Relaxed surfaces of TiHfIr6 (P4/mmm)

Miller indices refer to the conventional cell with roughly a = 3.9 Å, c = 7.8 Å. A slab's termination, or an adsorbate's site, needn't be the most stable one. Unless it was free, the lattice is the bulk crystal's, which may come from another functional.

A (112) slab (5 Hf, 30 Ir and 5 Ti atoms), relaxed in r2SCAN:
40
Lattice="5.5149 0 0 0 9.5415 0 0 0 24.0683" pbc="T T F"
Hf 0 3.169 7.524
Ir 1.415 0.737 7.575
Ir 4.1 0.737 7.575
Ir 2.757 3.16 7.574
Ir 1.38 5.62 7.636
Ir 4.135 5.62 7.636
Ir 0 7.909 7.627
Ti 2.757 7.943 7.664
Ir 0 1.607 9.757
Hf 2.757 1.588 9.779
Ir 1.359 4.005 9.8
Ir 4.156 4.005 9.8
Ti 0 6.346 9.782
Ir 2.757 6.357 9.798
Ir 1.392 8.681 9.756
Ir 4.123 8.681 9.756
Ir 0 4.76 12.034
Ti 2.757 4.76 12.034
Ir 1.377 7.098 12.011
Ir 4.137 7.098 12.011
Hf 0 9.531 12.034
Ir 2.757 9.531 12.034
Ir 1.377 2.423 12.057
Ir 4.137 2.423 12.057
Ir 1.392 0.84 14.313
Ir 4.123 0.84 14.313
Ti 0 3.174 14.287
Ir 2.757 3.163 14.271
Ir 1.359 5.516 14.268
Ir 4.156 5.516 14.268
Ir 0 7.914 14.312
Hf 2.757 7.932 14.289
Ir 0 1.612 16.441
Ti 2.757 1.578 16.404
Ir 1.38 3.901 16.433
Ir 4.135 3.901 16.433
Hf 0 6.352 16.544
Ir 2.757 6.361 16.495
Ir 1.415 8.784 16.494
Ir 4.1 8.784 16.494

A (111) slab (8 Hf, 48 Ir and 8 Ti atoms), relaxed in r2SCAN:
64
Lattice="5.5149 0 0 0 16.5203 0 0 0 25.397" pbc="T T F"
Ir 0 2.665 7.642
Hf 2.757 2.674 7.6
Ir 1.344 0.406 8.24
Ir 4.171 0.406 8.24
Ir 1.409 8.539 8.247
Ir 4.106 8.539 8.247
Ir 0 6.356 8.903
Ti 2.757 6.4 8.935
Ir 2.757 14.705 8.92
Ti 0 14.718 8.952
Ir 1.386 4.181 9.407
Ir 4.129 4.181 9.407
Ir 1.374 12.506 9.513
Ir 4.141 12.506 9.513
Ir 0 10.137 9.96
Hf 2.757 10.111 10.031
Hf 0 1.829 10.145
Ir 2.757 1.839 10.109
Ir 1.385 7.725 10.728
Ir 4.13 7.725 10.728
Ir 1.369 15.996 10.789
Ir 4.146 15.996 10.789
Ti 0 5.475 11.41
Ir 2.757 5.482 11.395
Ti 2.757 13.746 11.382
Ir 0 13.772 11.419
Ir 1.382 11.506 12.039
Ir 4.133 11.506 12.039
Ir 1.388 3.247 12.089
Ir 4.127 3.247 12.089
Hf 0 9.183 12.633
Ir 2.757 9.174 12.643
Ir 0 0.903 12.754
Hf 2.757 0.894 12.764
Ir 1.37 6.829 13.308
Ir 4.145 6.829 13.308
Ir 1.375 15.091 13.358
Ir 4.14 15.091 13.358
Ir 0 4.595 14.002
Ti 2.757 4.602 13.987
Ir 2.757 12.825 13.978
Ti 0 12.851 14.015
Ir 1.388 10.601 14.608
Ir 4.127 10.601 14.608
Ir 1.373 2.352 14.669
Ir 4.142 2.352 14.669
Ir 0 8.238 15.288
Hf 2.757 8.248 15.252
Hf 0 16.486 15.366
Ir 2.757 16.46 15.437
Ir 1.384 14.091 15.884
Ir 4.131 14.091 15.884
Ir 1.372 5.896 15.99
Ir 4.143 5.896 15.99
Ti 2.757 11.879 16.445
Ti 0 3.677 16.462
Ir 2.757 3.721 16.494
Ir 0 11.892 16.477
Ir 1.349 1.538 17.15
Ir 4.166 1.538 17.15
Ir 1.414 9.671 17.157
Ir 4.101 9.671 17.157
Hf 0 7.402 17.797
Ir 2.757 7.412 17.755

A (113) slab (12 Hf, 72 Ir and 12 Ti atoms), relaxed in r2SCAN:
96
Lattice="5.5149 0 0 0 22.7207 0 0 0 26.3396" pbc="T T F"
Hf 2.757 0.632 7.646
Ir 0 0.874 7.61
Ir 1.411 3.072 8.105
Ir 4.104 3.072 8.105
Ir 1.385 14.419 8.152
Ir 4.13 14.419 8.152
Ir 2.757 5.3 8.542
Ti 0 5.333 8.576
Ir 0 16.604 8.561
Ti 2.757 16.629 8.603
Ir 1.348 7.635 8.947
Ir 4.167 7.635 8.947
Ir 1.422 18.939 8.944
Ir 4.093 18.939 8.944
Hf 0 21.37 9.242
Ir 2.757 21.293 9.33
Ir 0 10.009 9.426
Hf 2.757 10.025 9.378
Ir 1.393 1.012 9.922
Ir 4.121 1.012 9.922
Ir 1.374 12.382 9.917
Ir 4.141 12.382 9.917
Ir 0 3.346 10.361
Ti 2.757 3.313 10.358
Ti 0 14.688 10.39
Ir 2.757 14.676 10.363
Ir 1.369 5.626 10.773
Ir 4.146 5.626 10.773
Ir 1.389 16.974 10.791
Ir 4.126 16.974 10.791
Ir 0 19.391 11.229
Hf 0 8.024 11.265
Ir 2.757 8.042 11.256
Hf 2.757 19.371 11.3
Ir 1.36 21.748 11.748
Ir 4.155 21.748 11.748
Ir 1.402 10.393 11.771
Ir 4.113 10.393 11.771
Ir 0 12.678 12.24
Ti 2.757 12.677 12.209
Ti 0 1.333 12.292
Ir 2.757 1.307 12.25
Ir 1.384 3.618 12.668
Ir 4.131 3.618 12.668
Ir 1.374 14.977 12.678
Ir 4.14 14.977 12.678
Ir 0 6 13.165
Hf 2.757 5.988 13.166
Hf 0 17.367 13.174
Ir 2.757 17.355 13.174
Ir 1.383 8.378 13.661
Ir 4.132 8.378 13.661
Ir 1.374 19.737 13.671
Ir 4.141 19.737 13.671
Ti 2.757 22.021 14.048
Ti 0 10.677 14.13
Ir 2.757 10.677 14.099
Ir 0 22.048 14.089
Ir 1.398 1.607 14.592
Ir 4.117 1.607 14.592
Ir 1.355 12.962 14.569
Ir 4.159 12.962 14.569
Hf 0 3.983 15.039
Ir 2.757 3.964 15.111
Ir 0 15.312 15.084
Hf 2.757 15.331 15.075
Ir 1.368 6.38 15.548
Ir 4.147 6.38 15.548
Ir 1.388 17.729 15.566
Ir 4.127 17.729 15.566
Ti 2.757 8.667 15.949
Ir 0 8.679 15.977
Ti 0 20.042 15.982
Ir 2.757 20.009 15.979
Ir 1.384 10.972 16.423
Ir 4.131 10.972 16.423
Ir 1.364 22.343 16.418
Ir 4.151 22.343 16.418
Ir 2.757 13.346 16.914
Ir 0 2.062 17.01
Hf 0 13.33 16.961
Hf 2.757 1.984 17.098
Ir 1.335 4.415 17.395
Ir 4.179 4.415 17.395
Ir 1.409 15.719 17.392
Ir 4.106 15.719 17.392
Ti 0 6.726 17.737
Ir 2.757 6.751 17.779
Ti 2.757 18.021 17.763
Ir 0 18.054 17.798
Ir 1.373 8.936 18.188
Ir 4.142 8.936 18.188
Ir 1.347 20.282 18.235
Ir 4.168 20.282 18.235
Hf 0 0.002 18.694
Ir 2.757 22.48 18.73

A (110) slab (4 Hf, 24 Ir and 4 Ti atoms), relaxed in r2SCAN:
32
Lattice="5.5149 0 0 0 7.7863 0 0 0 26.0297" pbc="T T F"
Ir 1.414 5.919 7.681
Ir 4.1 5.919 7.681
Ir 0 3.913 8.946
Hf 2.757 3.889 8.905
Ti 2.757 7.738 9.026
Ir 0 7.765 9.006
Ir 1.367 1.9 10.173
Ir 4.148 1.9 10.173
Ir 1.39 5.888 10.288
Ir 4.125 5.888 10.288
Ir 2.757 0.01 11.64
Ir 2.757 3.887 11.626
Ti 0 0.028 11.657
Hf 0 3.864 11.652
Ir 1.384 1.889 13.011
Ir 4.131 1.889 13.011
Ir 1.374 5.897 13.019
Ir 4.141 5.897 13.019
Ir 0 3.899 14.404
Hf 2.757 3.922 14.378
Ir 0 7.776 14.389
Ti 2.757 7.759 14.373
Ir 1.368 1.898 15.741
Ir 4.147 1.898 15.741
Ir 1.39 5.886 15.857
Ir 4.125 5.886 15.857
Ti 0 0.048 17.004
Ir 2.757 0.022 17.024
Hf 0 3.898 17.125
Ir 2.757 3.874 17.084
Ir 1.343 1.868 18.349
Ir 4.172 1.868 18.349
